Relaxed point defects in BaGeN2 (Cmce)

Each is one defect in a periodic cell, named by the atoms that it adds and removes. Nearby atoms may have rearranged, and its site needn't be the most stable one. Unless it was free, the lattice is the bulk crystal's, which may come from another functional.

Ga in place of one Ge atom (Ba12GaGe11N24, charge -1), loosely relaxed in r2SCAN:
48
Lattice="5.8067 0 -7.7011 -2.9034 -5.9334 -7.7011 -2.9034 5.9334 -7.7011" pbc="T T T"
Ba -0.008 2.03 -18.723
N -1.449 -1.481 -17.335
N 1.458 -1.485 -17.339
Ge 0.006 -0.667 -16.535
N -0.007 1.189 -16.131
Ba -2.918 -2.04 -14.86
Ba 0.018 3.896 -14.858
Ba 2.895 -2.103 -14.842
N 0.014 -1.2 -14.687
N 2.916 4.667 -14.702
Ga 2.903 -5.276 -14.252
Ge 0.007 0.656 -14.286
N 1.418 -4.369 -13.454
N -1.428 1.479 -13.471
N 1.45 1.488 -13.479
N -4.328 1.553 -13.436
Ge 0.007 -5.243 -12.676
Ge -2.905 0.686 -12.672
Ge 2.896 0.658 -12.683
N -2.901 -1.183 -12.284
N 2.894 -1.195 -12.284
N 0.008 4.755 -12.288
Ba 0.006 -2.052 -12.113
Ba 2.901 3.913 -12.144
Ba -2.9 -3.899 -10.999
Ba 0.006 2.057 -10.999
N -0.021 -4.743 -10.813
N -2.855 1.186 -10.809
N 2.896 1.191 -10.837
Ge -2.888 -0.667 -10.432
Ge 2.915 -0.665 -10.432
Ge -0.01 5.269 -10.435
N -1.446 -1.512 -9.629
N 1.458 -1.48 -9.628
N 4.366 -1.491 -9.647
N -1.45 4.433 -9.633
Ge -0.003 -0.673 -8.831
Ge -2.898 5.281 -8.804
N -2.915 -4.736 -8.483
N -0.012 1.184 -8.432
Ba -2.902 2.041 -8.254
Ba -0.02 -3.912 -8.241
Ba 2.929 2.026 -8.244
N 0.007 -1.201 -6.984
Ge -0.008 0.655 -6.584
N -1.463 1.474 -5.788
N 1.429 1.479 -5.778
Ba 0.005 -2.038 -4.402

Ga in place of one Ge atom (Ba12GaGe11N24, charge +1), loosely relaxed in r2SCAN:
48
Lattice="5.8067 0 -7.7011 -2.9034 -5.9334 -7.7011 -2.9034 5.9334 -7.7011" pbc="T T T"
Ba -0.107 2.114 -18.568
N -1.464 -1.475 -17.34
N 1.407 -1.456 -17.298
Ge -0.047 -0.624 -16.514
N -0.072 1.232 -16.097
Ba -2.819 -2.098 -14.883
Ba 2.802 -1.839 -14.879
Ba -0.185 3.879 -14.809
N -0.039 -1.161 -14.669
Ga 2.707 -4.987 -14.362
Ge -0.079 0.683 -14.264
N -4.172 0.287 -14.246
N 1.414 1.421 -13.444
N -1.559 1.483 -13.428
N 1.476 -4.189 -13.307
Ge -2.925 0.41 -12.768
Ge 0.022 -5.196 -12.663
Ge 2.912 0.657 -12.63
N 0.098 4.803 -12.307
N -2.79 -1.363 -12.196
N 3.08 -1.195 -12.174
Ba 0.004 -1.986 -12.075
Ba 2.914 3.935 -12.067
Ba -2.902 -3.891 -11.08
N -3.203 1.147 -11.005
Ba 0.033 2.039 -11.004
N -0.031 -4.708 -10.81
N 2.898 1.215 -10.806
Ge 0.015 5.301 -10.451
Ge -2.954 -0.679 -10.429
Ge 2.97 -0.627 -10.331
N -1.498 4.507 -9.719
N -1.491 -1.393 -9.564
N 1.451 -1.445 -9.636
N 4.346 -1.4 -9.287
Ge 0.001 -0.638 -8.808
Ge -2.804 5.419 -8.79
N -3.029 -4.597 -8.531
N -0.037 1.209 -8.422
Ba -0.12 -3.875 -8.306
Ba -2.967 2.045 -8.306
Ba 2.906 2.093 -8.283
N -0.006 -1.205 -6.958
N -2.347 5.078 -6.807
Ge -0.022 0.655 -6.574
N -1.505 1.491 -5.831
N 1.47 1.459 -5.826
Ba 0.03 -2.059 -4.353

Ga in place of one Ge atom (Ba12GaGe11N24, atomic moments summing to 0.7 μB), relaxed in r2SCAN:
48
Lattice="5.8067 0 -7.7011 -2.9034 -5.9334 -7.7011 -2.9034 5.9334 -7.7011" pbc="T T T"
Ba 0.01 2.064 -18.675
N -1.448 -1.484 -17.336
N 1.456 -1.487 -17.331
Ge 0.002 -0.664 -16.535
N -0.02 1.193 -16.13
Ba -2.905 -2.045 -14.853
Ba 0.022 3.891 -14.852
Ba 2.908 -2.1 -14.842
N 0.015 -1.201 -14.689
N 2.919 4.672 -14.707
Ga 2.902 -5.285 -14.271
Ge 0.001 0.651 -14.292
N 1.422 -4.383 -13.452
N -1.442 1.478 -13.472
N 1.444 1.478 -13.478
N -4.329 1.536 -13.445
Ge 0.005 -5.259 -12.662
Ge -2.904 0.669 -12.657
Ge 2.898 0.651 -12.679
N -2.906 -1.191 -12.277
N 2.895 -1.199 -12.283
N 0.006 4.747 -12.283
Ba -0.009 -2.043 -12.119
Ba 2.893 3.902 -12.148
Ba -2.893 -3.883 -10.986
Ba 0.016 2.061 -10.98
N -0.013 -4.742 -10.813
N -2.873 1.187 -10.809
N 2.902 1.195 -10.839
Ge -2.893 -0.669 -10.425
Ge 2.912 -0.661 -10.434
Ge -0.007 5.267 -10.431
N -1.446 -1.504 -9.626
N 1.459 -1.482 -9.631
N 4.362 -1.489 -9.647
N -1.449 4.431 -9.636
Ge 0.001 -0.668 -8.832
Ge -2.898 5.279 -8.812
N -2.921 -4.737 -8.485
N -0.007 1.189 -8.431
Ba -0.025 -3.889 -8.271
Ba 2.922 2.047 -8.282
Ba -2.908 2.058 -8.263
N 0.018 -1.204 -6.986
Ge 0 0.649 -6.593
N -1.457 1.469 -5.789
N 1.442 1.478 -5.776
Ba -0.006 -2.04 -4.41
